Relaxed point defects in BeZnSi2As4 (I-4)

Each is one defect in a periodic cell, named by the atoms that it adds and removes. Nearby atoms may have rearranged, and its site needn't be the most stable one. Unless it was free, the lattice is the bulk crystal's, which may come from another functional.

One Zn vacancy (As32Be8Si16Zn7), relaxed in r2SCAN:
63
Lattice="-10.9281 0 0 0 -10.9281 0 16.3921 16.3921 10.8138" pbc="T T T"
Si -8.231 -8.161 0.045
Si -2.697 -8.232 0.045
Be -5.461 -5.471 0.004
Be 0.012 -5.514 0.049
Si -8.202 -2.733 0.008
Si -2.726 -2.731 0.008
Be -5.467 0.007 0.004
Be -0.012 0.05 0.049
As -4.1 -6.765 1.294
As -6.827 -4.18 1.299
As -1.351 -4.176 1.302
As -4.101 -1.284 1.299
As 1.351 -1.288 1.302
As -6.828 1.301 1.294
As 1.256 -6.877 1.42
As -1.256 1.413 1.42
Si -2.697 -5.508 2.72
Si 2.688 -5.499 2.687
Zn -5.464 -2.732 2.703
Zn 0 -2.732 2.708
Si -2.688 0.035 2.687
Si 2.697 0.044 2.72
Zn -5.464 2.732 2.699
As 1.319 1.476 3.987
As -1.319 3.988 3.987
As -4.016 -4.095 4.108
As 1.431 -4.096 4.113
As -1.431 -1.368 4.113
As 4.016 -1.369 4.108
As -4.02 1.381 4.105
As 4.02 4.083 4.105
Be -2.725 -2.729 5.403
Be 2.725 -2.735 5.403
Si 0.036 0.035 5.362
Si 5.463 0.006 5.399
Be -2.682 2.744 5.358
Be 2.682 2.72 5.358
Si -0.036 5.429 5.362
Si 5.465 5.458 5.399
As 4.065 1.439 6.689
As 9.555 1.433 6.689
As 1.373 4.031 6.689
As 6.863 4.025 6.689
As 4.087 6.896 6.699
As 9.547 6.891 6.697
As 1.381 9.501 6.697
As 6.841 9.496 6.699
Si 5.464 2.732 8.11
Si 10.928 2.732 8.105
Zn 2.725 5.461 8.109
Zn 8.193 5.471 8.112
Si 5.464 8.196 8.116
Si 10.928 8.196 8.11
Zn 2.735 10.921 8.112
Zn 8.203 10.931 8.109
As 4.171 4.131 9.531
As 9.628 4.109 9.521
As 6.763 6.823 9.532
As 12.233 6.815 9.523
As 4.165 9.569 9.532
As 9.623 9.577 9.523
As 6.757 12.261 9.531
As 12.228 12.283 9.521

In in place of one Be atom (As24Be5InSi12Zn6, charge +1), loosely relaxed in r2SCAN:
48
Lattice="2.732 -8.196 -5.4069 2.732 8.196 -5.4069 8.196 -2.732 5.4069" pbc="T T T"
Zn 5.42 -2.791 -8.064
As 6.944 -4.062 -6.687
As 4.029 -1.375 -6.703
As 9.523 -1.382 -6.682
As 6.917 1.375 -6.708
As 4.006 4.093 -6.69
Si 5.525 -5.414 -5.386
Be 2.737 -2.723 -5.399
Be 8.217 -2.713 -5.39
Si 5.481 0 -5.424
As 6.85 -6.909 -4.117
As 4.101 -4.015 -4.12
As 9.55 -4.03 -4.117
As 6.841 -1.435 -4.121
As 4.107 1.43 -4.148
As 9.525 1.422 -4.142
As 6.838 3.987 -4.149
As 4.238 6.741 -3.956
As 12.178 -1.275 -3.941
Zn 2.795 -0.056 -2.778
Si 5.522 -8.181 -2.656
Zn 8.196 -5.468 -2.701
Si 5.477 -2.73 -2.7
Si 10.879 -2.744 -2.653
Zn 8.188 -0.009 -2.707
Si 5.458 2.723 -2.706
Si 10.923 2.683 -2.75
Zn 2.789 -5.397 -2.648
As 1.48 1.496 -1.462
As 9.453 3.982 -1.473
As 9.645 -6.81 -1.289
As 6.758 -4.119 -1.299
As 4.165 -1.369 -1.297
As 9.595 -1.359 -1.273
As 6.716 1.31 -1.309
Si 8.174 -8.16 -0.011
Be 5.472 -5.47 -0.005
Si 2.762 -2.78 -0.022
Si 8.173 -2.739 0.003
In 0.005 0 -0.009
Be 5.445 -0.019 0.001
Be 10.917 -0.013 0
Si 8.127 2.693 -0.02
As 9.552 -4.175 1.288
As 6.819 -1.292 1.289
As 9.558 1.32 1.252
Zn 5.387 -2.689 2.612
Si 8.188 0.046 2.666

In in place of one Be atom (As24Be5InSi12Zn6, charge -1), relaxed in r2SCAN:
48
Lattice="2.732 -8.196 -5.4069 2.732 8.196 -5.4069 8.196 -2.732 5.4069" pbc="T T T"
Zn 5.484 -2.69 -8.155
Si 8.164 -0.016 -8.12
As 6.938 -4.036 -6.717
As 4.041 -1.424 -6.661
As 9.442 -1.376 -6.746
As 6.959 1.349 -6.675
As 4.015 4.138 -6.671
Si 5.549 -5.39 -5.378
Be 2.74 -2.721 -5.365
Be 8.215 -2.699 -5.413
Si 5.478 -0.005 -5.421
Be 8.246 2.684 -5.381
Si 5.421 5.488 -5.349
As 9.624 1.32 -4.257
As 6.811 3.979 -4.189
As 4.052 6.976 -4.167
As 6.848 -6.888 -4.092
As 4.084 -4.032 -4.086
As 9.578 -3.994 -4.132
As 6.834 -1.438 -4.102
As 4.098 1.428 -4.147
As 12.145 -1.25 -3.625
Zn 2.811 -0.064 -2.753
Si 10.913 2.612 -2.802
Zn 8.063 5.476 -2.786
Zn 8.219 -5.422 -2.702
Si 5.467 -2.737 -2.676
Zn 8.235 0.021 -2.749
Si 5.459 2.727 -2.71
Zn 2.85 -5.366 -2.518
Si 10.865 -2.768 -2.539
As 9.411 3.874 -1.551
As 1.537 1.524 -1.463
As 9.675 -6.762 -1.307
As 6.76 -4.111 -1.266
As 4.166 -1.379 -1.261
As 6.721 1.29 -1.318
As 9.553 -1.37 -1.224
In 10.357 -10.431 -0.392
Si 8.419 -8.417 -0.165
Be 5.451 -0.007 0.018
Be 10.932 -0.005 -0.019
Si 8.123 2.676 -0.022
Si 8.127 -2.708 0.063
As 9.583 1.34 1.233
As 9.542 -4.163 1.309
As 6.799 -1.275 1.354
Si 8.23 0.081 2.673

In in place of one Be atom (As24Be5InSi12Zn6, charge +1), relaxed in HSE06:
48
Lattice="2.732 -8.196 -5.4069 2.732 8.196 -5.4069 8.196 -2.732 5.4069" pbc="T T T"
Zn 5.415 -2.798 -8.056
As 6.956 -4.066 -6.684
As 4.02 -1.366 -6.693
As 9.513 -1.374 -6.674
As 6.928 1.37 -6.701
As 4.001 4.094 -6.684
Si 5.53 -5.408 -5.385
Be 2.737 -2.723 -5.398
Be 8.215 -2.71 -5.39
Si 5.481 0.002 -5.424
As 4.113 1.441 -4.153
As 6.836 3.977 -4.151
As 6.848 -6.91 -4.121
As 4.104 -4.009 -4.123
As 9.553 -4.024 -4.128
As 6.833 -1.443 -4.128
As 9.526 1.431 -4.147
As 12.152 -1.266 -3.931
As 4.257 6.726 -3.94
Zn 2.8 -0.059 -2.79
Si 10.929 2.676 -2.754
Si 5.529 -8.179 -2.655
Zn 8.199 -5.459 -2.702
Si 5.474 -2.728 -2.701
Si 10.87 -2.749 -2.65
Zn 8.191 -0.016 -2.713
Si 5.462 2.722 -2.705
Zn 2.788 -5.403 -2.647
As 1.492 1.516 -1.474
As 9.447 3.96 -1.486
As 9.65 -6.81 -1.283
As 6.751 -4.11 -1.296
As 4.174 -1.372 -1.291
As 9.602 -1.363 -1.265
As 6.71 1.308 -1.307
Si 8.168 -8.153 -0.015
Be 5.474 -5.466 -0.007
Si 2.769 -2.785 -0.024
Si 8.168 -2.736 0.004
In 0.005 -0.002 -0.007
Be 5.444 -0.017 0.004
Be 10.918 -0.013 0.001
Si 8.124 2.685 -0.021
As 9.554 1.31 1.247
As 9.544 -4.182 1.276
As 6.82 -1.284 1.288
Zn 5.384 -2.688 2.617
Si 8.184 0.051 2.665

In in place of one Be atom (As24Be5InSi12Zn6, atomic moments summing to 0.3 μB), relaxed in HSE06:
48
Lattice="2.732 -8.196 -5.4069 2.732 8.196 -5.4069 8.196 -2.732 5.4069" pbc="T T T"
Zn 5.406 -2.794 -8.063
As 6.952 -4.052 -6.698
As 4.002 -1.358 -6.709
As 9.508 -1.365 -6.663
As 6.914 1.375 -6.709
As 3.996 4.103 -6.674
Si 5.539 -5.37 -5.355
Be 8.207 -2.702 -5.395
Si 5.463 0.003 -5.424
As 4.095 1.453 -4.166
As 6.844 3.982 -4.156
As 6.855 -6.915 -4.133
As 4.062 -3.98 -4.132
As 9.529 -4.016 -4.137
As 6.825 -1.443 -4.142
As 9.519 1.454 -4.141
As 12.141 -1.27 -3.941
As 4.253 6.738 -3.94
Zn 2.79 -0.048 -2.788
Si 5.538 -8.17 -2.657
Zn 2.765 -5.391 -2.652
Zn 8.183 -5.45 -2.701
Si 5.46 -2.723 -2.71
Si 10.841 -2.739 -2.655
Zn 8.177 -0.007 -2.723
Si 5.438 2.743 -2.722
As 1.501 1.553 -1.477
As 9.443 3.962 -1.487
As 9.636 -6.798 -1.285
As 6.747 -4.089 -1.3
As 4.164 -1.362 -1.296
As 9.589 -1.346 -1.277
As 6.692 1.327 -1.326
Si 8.16 -8.135 -0.004
Be 5.475 -5.455 -0.018
Be 10.908 -5.438 0.004
Si 2.765 -2.777 -0.014
Si 8.163 -2.71 0.02
In 0.016 0.018 -0.023
Be 5.429 -0.002 -0.006
Be 10.909 -0.003 0
Si 8.104 2.689 -0.014
As 9.546 1.309 1.24
As 9.554 -4.18 1.26
As 6.782 -1.251 1.277
Si 8.214 -5.506 2.649
Zn 5.379 -2.675 2.622
Si 8.161 0.065 2.662

In in place of one Be atom (As24Be5InSi12Zn6, charge -1), relaxed in HSE06:
48
Lattice="2.732 -8.196 -5.4069 2.732 8.196 -5.4069 8.196 -2.732 5.4069" pbc="T T T"
Zn 5.488 -2.692 -8.167
Si 8.175 -0.016 -8.126
As 6.945 -4.029 -6.71
As 4.039 -1.416 -6.657
As 9.44 -1.376 -6.732
As 6.975 1.344 -6.664
As 4.003 4.132 -6.666
Si 5.555 -5.391 -5.382
Be 2.741 -2.717 -5.362
Be 8.212 -2.695 -5.403
Si 5.481 0.002 -5.419
Be 8.241 2.689 -5.368
Si 5.417 5.483 -5.353
As 9.632 1.325 -4.268
As 6.803 3.976 -4.189
As 4.063 6.983 -4.178
As 6.854 -6.898 -4.102
As 4.1 -4.021 -4.093
As 9.576 -3.997 -4.136
As 6.83 -1.442 -4.107
As 4.104 1.438 -4.144
As 12.145 -1.239 -3.63
Zn 2.805 -0.075 -2.768
Zn 8.24 0.028 -2.758
Si 10.911 2.601 -2.803
Zn 8.067 5.477 -2.78
Zn 8.213 -5.422 -2.698
Si 5.466 -2.723 -2.673
Si 5.466 2.731 -2.7
Zn 2.86 -5.363 -2.507
Si 10.868 -2.775 -2.55
As 9.415 3.861 -1.552
As 1.538 1.529 -1.463
As 9.675 -6.76 -1.284
As 6.738 -4.107 -1.268
As 4.162 -1.383 -1.253
As 6.709 1.291 -1.309
As 9.56 -1.375 -1.232
In 10.341 -10.424 -0.415
Si 8.414 -8.413 -0.156
Si 8.127 -2.715 0.049
Be 5.452 -0.018 0.021
Be 10.922 -0.01 -0.016
Si 8.125 2.675 -0.025
As 9.574 1.327 1.231
As 9.524 -4.179 1.296
As 6.814 -1.27 1.356
Si 8.228 0.089 2.691

Sb in place of one Si atom (As24Be6SbSi11Zn6, charge -1), relaxed in r2SCAN:
48
Lattice="2.732 -8.196 -5.4069 2.732 8.196 -5.4069 8.196 -2.732 5.4069" pbc="T T T"
Zn 5.45 -2.725 -8.128
As 7.088 1.537 -6.975
As 3.982 -1.393 -6.758
As 6.872 -4.042 -6.674
As 9.473 -1.404 -6.749
As 4.017 4.058 -6.735
Si 5.461 -5.474 -5.413
Be 8.235 -2.796 -5.42
Be 13.623 -2.769 -5.388
Si 10.912 -0.036 -5.446
Be 8.222 2.69 -5.405
Sb 5.56 0.159 -5.233
As 6.913 -6.919 -4.2
As 4.096 -4.009 -4.152
As 9.529 -4.038 -4.127
As 12.264 -1.462 -4.133
As 9.529 1.357 -4.121
As 6.786 3.964 -4.148
As 4.106 6.876 -4.145
As 7.037 -1.73 -3.973
As 3.701 1.653 -3.922
Si 5.526 -8.189 -2.798
Zn 2.706 -5.445 -2.806
Zn 8.167 5.419 -2.756
Zn 8.189 -5.48 -2.711
Si 5.517 -2.845 -2.67
Si 10.884 -2.727 -2.706
Zn 8.185 -0.066 -2.678
Si 10.897 2.692 -2.723
Si 5.343 2.761 -2.694
Zn 2.647 -0.052 -2.617
As 6.734 1.367 -1.374
As 9.629 -6.837 -1.311
As 4.201 -1.399 -1.336
As 9.644 -1.349 -1.252
As 9.613 4.092 -1.331
As 6.787 -4.174 -1.22
As 1.241 1.333 -1.233
Be 5.513 -0.014 -0.065
Be 10.923 -5.447 -0.026
Si 2.73 -2.756 -0.042
Si 8.216 -2.738 0.015
Be 10.849 0.086 0
Si 8.159 2.738 -0.014
As 9.56 -4.199 1.303
As 6.822 -1.315 1.281
As 9.533 1.319 1.271
Si 8.205 -0.02 2.7

Sb in place of one Si atom (As24Be6SbSi11Zn6, charge -3), relaxed in r2SCAN:
48
Lattice="2.732 -8.196 -5.4069 2.732 8.196 -5.4069 8.196 -2.732 5.4069" pbc="T T T"
Zn 5.45 2.733 -8.099
Zn 5.612 -2.786 -7.965
As 7.017 -4.227 -6.703
As 4.114 -1.378 -6.703
As 9.44 -1.376 -6.71
As 6.908 1.369 -6.731
As 3.985 4.123 -6.729
Si 5.508 -5.387 -5.394
Be 8.14 -2.774 -5.414
Be 2.763 -2.697 -5.41
Be 13.637 -2.731 -5.37
Si 10.894 -0.001 -5.415
Si 5.436 0.139 -5.302
As 3.476 1.246 -4.513
As 6.887 4.156 -4.297
As 6.842 -1.472 -4.177
As 6.868 -6.889 -4.138
As 4.069 -4.018 -4.074
As 9.561 -3.986 -4.113
As 12.273 -1.432 -4.106
As 9.482 1.434 -4.148
As 4.079 6.892 -4.102
Sb 5.642 2.089 -3.209
Zn 8.094 -0.001 -2.759
Si 5.457 -8.155 -2.737
Zn 8.232 -5.456 -2.734
Si 10.943 -2.761 -2.655
Si 5.493 -2.7 -2.725
Zn 2.632 0.024 -2.666
Si 10.861 2.728 -2.729
Zn 8.144 5.407 -2.641
As 9.533 -1.351 -1.406
As 9.64 -6.815 -1.287
As 6.799 -4.088 -1.334
As 4.207 -1.273 -1.343
As 9.607 4.075 -1.256
As 1.288 1.37 -1.2
As 6.972 1.219 -1.005
Be 5.475 -5.409 -0.097
Si 2.725 -2.651 -0.06
Be 10.704 0.113 -0.137
Si 8.194 -2.7 0.003
Be 5.533 -0.035 0.092
Si 8.263 2.696 0.168
As 9.525 -4.184 1.295
As 6.822 -1.357 1.395
As 9.675 1.312 1.404
Si 8.239 -0.01 2.739

Sb in place of one Si atom (As24Be6SbSi11Zn6, charge -2, atomic moments summing to 0.3 μB), loosely relaxed in r2SCAN:
48
Lattice="2.732 -8.196 -5.4069 2.732 8.196 -5.4069 8.196 -2.732 5.4069" pbc="T T T"
Si 8.157 -0.084 -8.119
Zn 5.457 -2.778 -8.019
Zn 5.363 2.685 -8.021
As 9.44 -1.482 -6.722
As 4.016 -1.387 -6.685
As 6.892 1.322 -6.738
As 3.965 4.11 -6.699
As 6.638 -4.057 -6.365
Si 10.904 -0.086 -5.413
Si 5.448 0.012 -5.37
Be 2.729 2.758 -5.386
Be 8.129 -2.743 -5.321
Si 5.298 -5.477 -5.217
As 7.216 4.209 -4.668
As 9.567 -4.054 -4.156
As 9.55 1.417 -4.172
As 6.781 -6.95 -4.089
As 12.303 -1.497 -4.121
As 6.83 -1.404 -4.08
As 4.154 1.538 -4.141
As 4.07 6.794 -4.119
As 3.939 -4.024 -3.971
Zn 8.264 -5.527 -2.791
Zn 2.771 0.121 -2.757
Zn 8.166 5.414 -2.775
Si 10.915 -2.764 -2.687
Si 5.445 -2.719 -2.681
Zn 8.202 0.015 -2.693
Sb 5.68 3.18 -2.641
As 6.901 -4.102 -1.431
As 4.153 -1.262 -1.357
As 9.615 -6.859 -1.281
As 9.655 -1.326 -1.31
As 9.6 4.067 -1.345
As 1.275 1.317 -1.245
As 6.811 1.252 -1.188
Be 5.625 -5.536 -0.233
Si 2.779 -2.72 -0.106
Be 10.903 -5.47 0.031
Si 8.211 -2.707 -0.025
Si 8.236 2.682 0.026
Be 10.909 5.385 0.002
Be 5.435 -0.022 0.051
As 9.583 -4.128 1.279
As 6.829 -1.295 1.321
As 9.602 1.27 1.354
Si 8.19 -5.46 2.658
Si 8.211 -0.026 2.743

Sb in place of one Si atom (As48Be12SbSi23Zn12, charge +1), relaxed in r2SCAN:
96
Lattice="-8.196 -8.196 -5.4069 8.196 -8.196 -5.4069 5.464 -5.464 10.8138" pbc="T T T"
Zn -0.029 -13.612 -8.164
As 1.551 -14.882 -6.835
As -1.436 -12.299 -6.707
As 4.051 -12.286 -6.719
Sb -0.004 -16.387 -5.407
Be -2.768 -13.609 -5.42
Be 2.781 -13.619 -5.396
Si -5.47 -10.916 -5.421
Si -0.008 -10.924 -5.408
Si 5.474 -10.916 -5.421
Be 2.709 -8.207 -5.406
As 4.094 -14.948 -4.109
As 1.375 -12.363 -4.119
As 6.835 -12.376 -4.135
As -6.838 -9.473 -4.118
As -1.376 -9.487 -4.109
As 4.064 -9.503 -4.129
As -4.052 -6.886 -4.138
As 1.379 -6.896 -4.105
As 6.837 -6.906 -4.113
As -1.518 -14.831 -3.972
Zn 8.231 -10.967 -2.76
Si 5.469 -13.653 -2.701
Si 0.007 -13.606 -2.663
Zn -2.729 -10.918 -2.7
Zn 2.725 -10.929 -2.701
Si -5.41 -8.199 -2.75
Si 0.001 -8.195 -2.705
Si 5.414 -8.184 -2.741
Zn -2.714 -5.461 -2.707
Zn 2.735 -5.459 -2.703
Zn 2.78 -16.35 -2.647
As 6.645 -9.705 -1.426
As 4.185 -17.754 -1.275
As 1.282 -15.032 -1.289
As 6.766 -15.03 -1.299
As -1.305 -12.253 -1.265
As 4.143 -12.298 -1.299
As -4.169 -9.566 -1.289
As 1.295 -9.572 -1.295
As -1.296 -6.822 -1.3
As 4.165 -6.818 -1.29
As 1.298 -4.106 -1.297
Be 5.474 -16.376 0
Si -2.722 -13.665 0.013
Si 2.721 -13.667 0.01
Si 8.196 -13.657 -0.004
Be 5.416 -10.959 0.014
Be 0.003 -10.907 0.02
Si -2.727 -8.191 -0.002
Si 2.727 -8.196 -0.004
Be 0.006 -5.471 -0.012
As 1.358 -17.688 1.299
As 6.838 -17.669 1.278
As 4.11 -15.094 1.296
As 9.573 -15.083 1.3
As -4.089 -12.232 1.313
As 1.357 -12.215 1.301
As 6.825 -12.216 1.291
As -1.354 -9.614 1.307
As 4.105 -9.626 1.299
As 1.358 -6.756 1.295
As 4.095 -4.138 1.303
As 9.711 -9.742 1.431
Si 2.729 -16.388 2.699
Si 8.198 -16.381 2.701
Zn 0.009 -13.656 2.704
Zn 5.468 -13.658 2.694
Zn 10.936 -13.662 2.707
Si 8.19 -10.973 2.745
Si -2.718 -10.921 2.708
Si 2.738 -10.93 2.708
Zn 0.009 -8.188 2.707
Si 2.733 -5.461 2.699
Zn 5.419 -8.226 2.763
As 1.44 -15.011 4.109
As 6.886 -15.019 4.105
As -1.425 -12.301 4.11
As 4.047 -12.302 4.103
As 9.499 -12.334 4.138
As 6.907 -9.556 4.12
As 1.443 -9.542 4.105
As 4.013 -6.825 4.136
As 1.435 -4.087 4.108
Be 2.752 -13.658 5.389
Be -2.728 -13.648 5.398
Si 0.012 -10.922 5.39
Si 5.463 -10.929 5.412
Si 10.925 -10.927 5.41
Be 2.724 -8.192 5.419
Be 8.197 -8.198 5.416
Be 2.768 -2.773 5.395
As 4.093 -9.483 6.704
As 6.852 -6.9 6.71
Si 5.469 -8.194 8.109
As 4.178 -6.812 9.516

Sb in place of one Si atom (As48Be12SbSi23Zn12, atomic moments summing to 0.5 μB), relaxed in r2SCAN:
96
Lattice="-8.196 -8.196 -5.4069 8.196 -8.196 -5.4069 5.464 -5.464 10.8138" pbc="T T T"
Zn -0.008 -13.623 -8.162
As 1.599 -14.846 -6.858
As -1.438 -12.31 -6.713
As 4.058 -12.283 -6.709
Sb 0.006 -16.376 -5.37
Be -2.783 -13.596 -5.41
Be 2.787 -13.617 -5.399
Si -5.484 -10.902 -5.403
Si -0.009 -10.931 -5.415
Si 5.478 -10.91 -5.415
Be 2.705 -8.22 -5.394
As -4.034 -6.887 -4.154
As 4.084 -14.956 -4.1
As 1.362 -12.369 -4.114
As 6.835 -12.377 -4.134
As -6.842 -9.454 -4.109
As -1.38 -9.497 -4.114
As 4.051 -9.513 -4.128
As 1.374 -6.903 -4.099
As 6.831 -6.909 -4.101
As -1.581 -14.773 -3.942
Zn 8.213 -10.949 -2.752
Si 5.463 -13.654 -2.705
Si -0.032 -13.602 -2.663
Zn -2.733 -10.92 -2.692
Zn 2.716 -10.936 -2.699
Si -5.406 -8.168 -2.748
Si -0.009 -8.2 -2.703
Si 5.413 -8.211 -2.734
Zn -2.717 -5.464 -2.704
Zn 2.733 -5.466 -2.697
Zn 2.771 -16.378 -2.641
As 6.616 -9.721 -1.429
As 4.194 -17.753 -1.254
As 1.266 -15.037 -1.302
As 6.767 -15.023 -1.298
As 4.138 -12.303 -1.298
As -4.171 -9.559 -1.292
As 1.295 -9.566 -1.289
As -1.298 -6.824 -1.29
As 4.168 -6.824 -1.288
As 1.299 -4.102 -1.294
As -1.301 -12.234 -1.245
Be 5.467 -21.833 -0.002
Be 5.481 -16.369 0.006
Si -2.71 -13.669 0.02
Si 2.707 -13.674 -0.004
Si 8.198 -13.654 0.002
Be 5.415 -10.963 0.005
Be 0.002 -10.897 0.032
Si -2.735 -8.194 0.007
Si 2.73 -8.192 0.006
Be 0.004 -5.468 -0.009
As 1.355 -17.694 1.299
As 6.84 -17.66 1.276
As 4.097 -15.094 1.292
As 9.573 -15.081 1.307
As -4.085 -12.241 1.305
As 1.354 -12.216 1.301
As 6.829 -12.216 1.293
As -1.356 -9.611 1.319
As 4.111 -9.628 1.301
As 1.359 -6.753 1.3
As 4.085 -4.132 1.301
As 9.76 -9.81 1.461
Si 2.728 -16.392 2.702
Si 8.201 -16.382 2.708
Zn 0.008 -13.656 2.707
Zn 5.466 -13.658 2.684
Zn 10.938 -13.659 2.714
Si 8.226 -10.989 2.745
Si -2.731 -10.921 2.712
Si 2.738 -10.927 2.703
Zn 0.012 -8.183 2.714
Si 2.732 -5.454 2.708
Zn 5.422 -8.214 2.765
As 1.437 -15.013 4.111
As 6.882 -15.016 4.103
As -1.426 -12.294 4.112
As 4.048 -12.297 4.099
As 6.914 -9.569 4.104
As 1.447 -9.544 4.11
As 4.007 -6.826 4.15
As 1.429 -4.078 4.108
As 9.494 -12.357 4.161
Be 2.76 -13.659 5.378
Si 0.014 -10.92 5.397
Si 5.472 -10.929 5.409
Si 10.925 -10.938 5.418
Be 2.722 -8.189 5.429
Be 8.199 -8.214 5.403
Be 2.776 -2.787 5.402
As 4.094 -9.488 6.703
As 6.868 -6.911 6.703
Si 5.476 -8.193 8.105
As 4.189 -6.81 9.519

Sb in place of one Si atom (As24Be6SbSi11Zn6, charge +1), loosely relaxed in HSE06:
48
Lattice="2.732 -8.196 -5.4069 2.732 8.196 -5.4069 8.196 -2.732 5.4069" pbc="T T T"
Zn 5.492 -2.773 -8.174
As 3.91 -1.5 -6.829
As 7.02 1.498 -6.816
As 6.898 -4.074 -6.691
As 9.47 -1.38 -6.701
As 4.021 4.089 -6.698
Si 5.463 -5.467 -5.414
Be 8.21 -2.758 -5.415
Be 13.653 -2.737 -5.4
Sb 5.456 0 -5.419
Si 10.917 -0.01 -5.418
As 6.856 -6.903 -4.148
As 4.105 -4.011 -4.137
As 9.54 -4.042 -4.141
As 12.29 -1.447 -4.131
As 9.563 1.423 -4.112
As 6.83 4.019 -4.125
As 4.1 6.905 -4.132
As 6.953 -1.53 -4
As 3.976 1.531 -3.993
Zn 2.7 -5.43 -2.753
Si 5.503 -8.204 -2.743
Zn 8.195 -5.471 -2.708
Si 5.462 -2.769 -2.666
Si 10.887 -2.724 -2.745
Si 10.926 2.728 -2.699
Si 5.48 2.766 -2.667
Zn 8.191 5.455 -2.704
Zn 2.692 -0.041 -2.647
Zn 8.236 0.027 -2.649
As 9.625 -6.839 -1.299
As 6.778 -4.117 -1.27
As 4.19 -1.367 -1.284
As 9.662 -1.372 -1.269
As 1.272 1.363 -1.275
As 6.751 1.361 -1.287
As 9.642 4.106 -1.295
Be 10.884 -5.491 0.013
Be 5.509 -5.446 0.04
Si 2.734 -2.735 -0.008
Si 8.202 -2.727 0.016
Be 5.483 -0.006 0.002
Be 10.915 0.032 -0.001
Si 8.197 2.737 -0.014
As 9.567 -4.179 1.294
As 6.82 -1.3 1.295
As 9.545 1.283 1.267
Si 8.194 -0.006 2.703

Sb in place of one Si atom (As24Be6SbSi11Zn6, atomic moments summing to 0.5 μB), relaxed in HSE06:
48
Lattice="2.732 -8.196 -5.4069 2.732 8.196 -5.4069 8.196 -2.732 5.4069" pbc="T T T"
Zn 5.478 -2.759 -8.17
As 7.051 1.512 -6.852
As 3.908 -1.491 -6.831
As 6.886 -4.054 -6.677
As 9.467 -1.382 -6.709
As 4.025 4.093 -6.701
Si 5.462 -5.462 -5.411
Be 8.218 -2.774 -5.416
Be 13.644 -2.741 -5.391
Sb 5.468 0.02 -5.362
Si 10.916 -0.021 -5.422
As 6.878 -6.907 -4.17
As 4.105 -4.003 -4.137
As 9.531 -4.038 -4.149
As 12.279 -1.453 -4.123
As 9.56 1.403 -4.105
As 6.822 4.009 -4.127
As 4.11 6.906 -4.135
As 7.022 -1.623 -3.973
As 3.875 1.611 -3.967
Si 5.515 -8.186 -2.754
Zn 2.711 -5.434 -2.757
Zn 8.192 -5.469 -2.707
Si 5.5 -2.796 -2.666
Si 10.88 -2.737 -2.736
Si 10.926 2.722 -2.705
Si 5.427 2.781 -2.677
Zn 8.189 5.451 -2.711
Zn 2.687 -0.025 -2.638
Zn 8.228 -0.008 -2.647
As 9.625 -6.841 -1.297
As 4.209 -1.374 -1.307
As 9.675 -1.366 -1.255
As 1.258 1.36 -1.256
As 6.743 1.377 -1.322
As 9.64 4.1 -1.298
As 6.781 -4.139 -1.238
Be 5.506 -5.469 0.038
Be 10.895 -5.478 -0.003
Si 2.746 -2.729 -0.017
Si 8.213 -2.725 0.014
Be 5.501 -0.002 -0.023
Be 10.895 0.06 0.001
Si 8.183 2.738 -0.011
As 9.571 -4.179 1.297
As 6.826 -1.301 1.291
As 9.54 1.293 1.26
Si 8.197 -0.005 2.703

Sb in place of one Si atom (As24Be6SbSi11Zn6, charge -1), relaxed in HSE06:
48
Lattice="2.732 -8.196 -5.4069 2.732 8.196 -5.4069 8.196 -2.732 5.4069" pbc="T T T"
Zn 5.455 -2.727 -8.135
As 7.085 1.517 -6.944
As 6.878 -4.052 -6.674
As 3.995 -1.382 -6.74
As 9.469 -1.397 -6.741
As 4.009 4.069 -6.728
Si 5.46 -5.475 -5.408
Be 8.234 -2.802 -5.425
Be 13.623 -2.764 -5.387
Si 10.916 -0.034 -5.445
Be 8.223 2.691 -5.4
Sb 5.552 0.159 -5.218
As 6.909 -6.928 -4.205
As 4.094 -4.007 -4.151
As 4.112 6.886 -4.154
As 9.528 -4.031 -4.13
As 12.259 -1.469 -4.134
As 9.538 1.366 -4.124
As 6.78 3.958 -4.149
As 7.029 -1.729 -3.999
As 3.696 1.657 -3.938
Si 5.525 -8.19 -2.796
Zn 2.707 -5.449 -2.79
Zn 8.185 -5.479 -2.71
Si 5.518 -2.842 -2.677
Si 10.889 -2.736 -2.702
Zn 8.186 -0.069 -2.689
Si 10.899 2.699 -2.723
Si 5.338 2.753 -2.704
Zn 8.172 5.42 -2.75
Zn 2.651 -0.052 -2.618
As 6.73 1.375 -1.375
As 9.64 -6.842 -1.307
As 4.213 -1.402 -1.332
As 9.646 -1.36 -1.252
As 9.62 4.085 -1.318
As 6.775 -4.168 -1.216
As 1.237 1.34 -1.23
Be 5.515 -0.009 -0.069
Be 10.928 -5.447 -0.025
Si 2.734 -2.754 -0.043
Si 8.21 -2.737 0.015
Be 10.842 0.085 -0.006
Si 8.154 2.739 -0.011
As 9.558 -4.203 1.291
As 6.822 -1.304 1.277
As 9.528 1.313 1.261
Si 8.208 -0.02 2.697
